Relaxed crystal structures

LaPb3 (Pm-3m), relaxed in PBE:
{"group": "Pm-3m", "cell": {"a": 4.978}, "sites": [["La", "1a", 0, 0, 0], ["Pb", "3c", 0, 0.5, 0.5]]}

ErAu3 (Pm-3m), relaxed in PBE:
{"group": "Pm-3m", "cell": {"a": 4.327}, "sites": [["Er", "1a", 0, 0, 0], ["Au", "3c", 0, 0.5, 0.5]]}

Y3Sb (Pm-3m), relaxed in PBE:
{"group": "Pm-3m", "cell": {"a": 4.805}, "sites": [["Sb", "1a", 0, 0, 0], ["Y", "3c", 0, 0.5, 0.5]]}

CaAu3 (Pm-3m), relaxed in PBE:
{"group": "Pm-3m", "cell": {"a": 4.332}, "sites": [["Ca", "1a", 0, 0, 0], ["Au", "3c", 0, 0.5, 0.5]]}

Ce3Sb (Pm-3m), relaxed in PBE:
{"group": "Pm-3m", "cell": {"a": 4.766}, "sites": [["Sb", "1a", 0, 0, 0], ["Ce", "3c", 0, 0.5, 0.5]]}

Ce3Sb (Pm-3m), no spin, relaxed in PBE:
{"group": "Pm-3m", "cell": {"a": 4.746}, "sites": [["Sb", "1a", 0, 0, 0], ["Ce", "3c", 0, 0.5, 0.5]]}

Ce3Te (Pm-3m), relaxed in PBE:
{"group": "Pm-3m", "cell": {"a": 4.736}, "sites": [["Te", "1a", 0, 0, 0], ["Ce", "3c", 0, 0.5, 0.5]]}
